Relaxed surfaces of NdAlCo2 (C2/m)

Miller indices refer to the conventional cell with roughly a = 9.0 Å, b = 5.2 Å, c = 9.1 Å, beta = 109.4°. A slab's termination, or an adsorbate's site, needn't be the most stable one. Unless it was free, the lattice is the bulk crystal's, which may come from another functional.

A (001) slab with H added as an adsorbate (6 Al, 12 Co, 1 H and 6 Nd atoms, net moment 0.7 μB), relaxed in RPBE with the first 15 atoms held:
25
Lattice="5.3447 0 0 0 9.1654 0 0 0 23.9613" pbc="T T F"
Al 2.672 7.582 6.795
Nd 2.672 1.732 7.148
Nd 0 5.83 7.067
Al 0 1.056 8.839
Co 1.21 3.422 8.785
Co 4.135 3.422 8.785
Al 2.672 5.622 8.842
Co 1.335 7.988 8.756
Co 4.01 7.988 8.756
Nd 2.672 1.049 10.731
Co 2.672 3.847 10.675
Nd 0 5.631 10.731
Co 0 8.43 10.675
Co 0 2.833 10.786
Co 2.672 7.416 10.786
Al 0 1.043 12.56
Al 2.672 5.66 12.634
Co 1.348 3.261 12.697
Co 3.997 3.261 12.697
Co 1.241 7.841 12.719
Co 4.103 7.841 12.719
H 0 7.703 13.875
Nd 2.672 0.342 14.295
Nd 0 5.3 14.38
Al 2.672 3.634 14.678

A (001) slab with H added as an adsorbate (6 Al, 12 Co, 1 H and 6 Nd atoms, net moment 0.6 μB), relaxed in RPBE with the first 15 atoms held:
25
Lattice="5.3447 0 0 0 9.1654 0 0 0 23.9613" pbc="T T F"
Al 2.672 7.582 6.795
Nd 2.672 1.732 7.148
Nd 0 5.83 7.067
Al 0 1.056 8.839
Co 1.21 3.422 8.785
Co 4.135 3.422 8.785
Al 2.672 5.622 8.842
Co 1.335 7.988 8.756
Co 4.01 7.988 8.756
Nd 2.672 1.049 10.731
Co 2.672 3.847 10.675
Nd 0 5.631 10.731
Co 0 8.43 10.675
Co 0 2.833 10.786
Co 2.672 7.416 10.786
Al 0.009 1.037 12.571
Al 2.682 5.653 12.597
Co 4.071 7.896 12.636
Co 1.344 3.271 12.712
Co 4.02 3.285 12.703
Co 1.218 7.842 12.787
Nd 2.677 0.449 14.319
Nd 0.039 5.547 14.392
H 1.102 7.769 14.393
Al 2.693 3.75 14.664

A (001) slab with H added as an adsorbate (6 Al, 12 Co, 1 H and 6 Nd atoms, net moment 0.3 μB), relaxed in RPBE with the first 15 atoms held:
25
Lattice="5.3447 0 0 0 9.1654 0 0 0 23.9613" pbc="T T F"
Al 2.672 7.582 6.795
Nd 2.672 1.732 7.148
Nd 0 5.83 7.067
Al 0 1.056 8.839
Co 1.21 3.422 8.785
Co 4.135 3.422 8.785
Al 2.672 5.622 8.842
Co 1.335 7.988 8.756
Co 4.01 7.988 8.756
Nd 2.672 1.049 10.731
Co 2.672 3.847 10.675
Nd 0 5.631 10.731
Co 0 8.43 10.675
Co 0 2.833 10.786
Co 2.672 7.416 10.786
Al 0 1.044 12.574
Al 2.672 5.652 12.582
Co 1.267 7.916 12.67
Co 4.078 7.916 12.67
Co 1.336 3.312 12.762
Co 4.008 3.312 12.762
H 0 3.581 13.726
Nd 2.672 0.539 14.296
Nd 0 5.851 14.407
Al 2.672 3.91 14.688

A (001) slab with N added as an adsorbate (6 Al, 12 Co, 1 N and 6 Nd atoms, net moment 1.2 μB), relaxed in RPBE with the first 15 atoms held:
25
Lattice="5.3447 0 0 0 9.1654 0 0 0 23.9613" pbc="T T F"
Al 2.672 7.582 6.795
Nd 2.672 1.732 7.148
Nd 0 5.83 7.067
Al 0 1.056 8.839
Co 1.21 3.422 8.785
Co 4.135 3.422 8.785
Al 2.672 5.622 8.842
Co 1.335 7.988 8.756
Co 4.01 7.988 8.756
Nd 2.672 1.049 10.731
Co 2.672 3.847 10.675
Nd 0 5.631 10.731
Co 0 8.43 10.675
Co 0 2.833 10.786
Co 2.672 7.416 10.786
Al 2.665 5.684 12.614
Co 4.035 7.852 12.603
Al 0.1 1.015 12.695
Co 4.081 3.301 12.744
Co 1.288 3.372 12.72
Co 1.313 7.946 12.735
N 5.21 8.648 13.998
Nd 2.964 0.486 14.413
Nd 0.003 6.114 14.452
Al 2.675 3.89 14.647

A (001) slab (6 Al, 12 Co and 6 Nd atoms), relaxed in RPBE with the first 15 atoms held:
24
Lattice="5.3447 0 0 0 9.1654 0 0 0 23.9613" pbc="T T F"
Al 2.672 7.582 6.795
Nd 2.672 1.732 7.148
Nd 0 5.83 7.067
Al 0 1.056 8.839
Co 1.21 3.422 8.785
Co 4.135 3.422 8.785
Al 2.672 5.622 8.842
Co 1.335 7.988 8.756
Co 4.01 7.988 8.756
Nd 2.672 1.049 10.731
Co 2.672 3.847 10.675
Nd 0 5.631 10.731
Co 0 8.43 10.675
Co 0 2.833 10.786
Co 2.672 7.416 10.786
Al 0 1.05 12.624
Al 2.672 5.649 12.617
Co 1.346 3.27 12.704
Co 3.999 3.269 12.704
Co 1.207 7.841 12.677
Co 4.138 7.841 12.677
Nd 2.673 0.354 14.315
Nd 0 5.411 14.386
Al 2.673 3.666 14.678
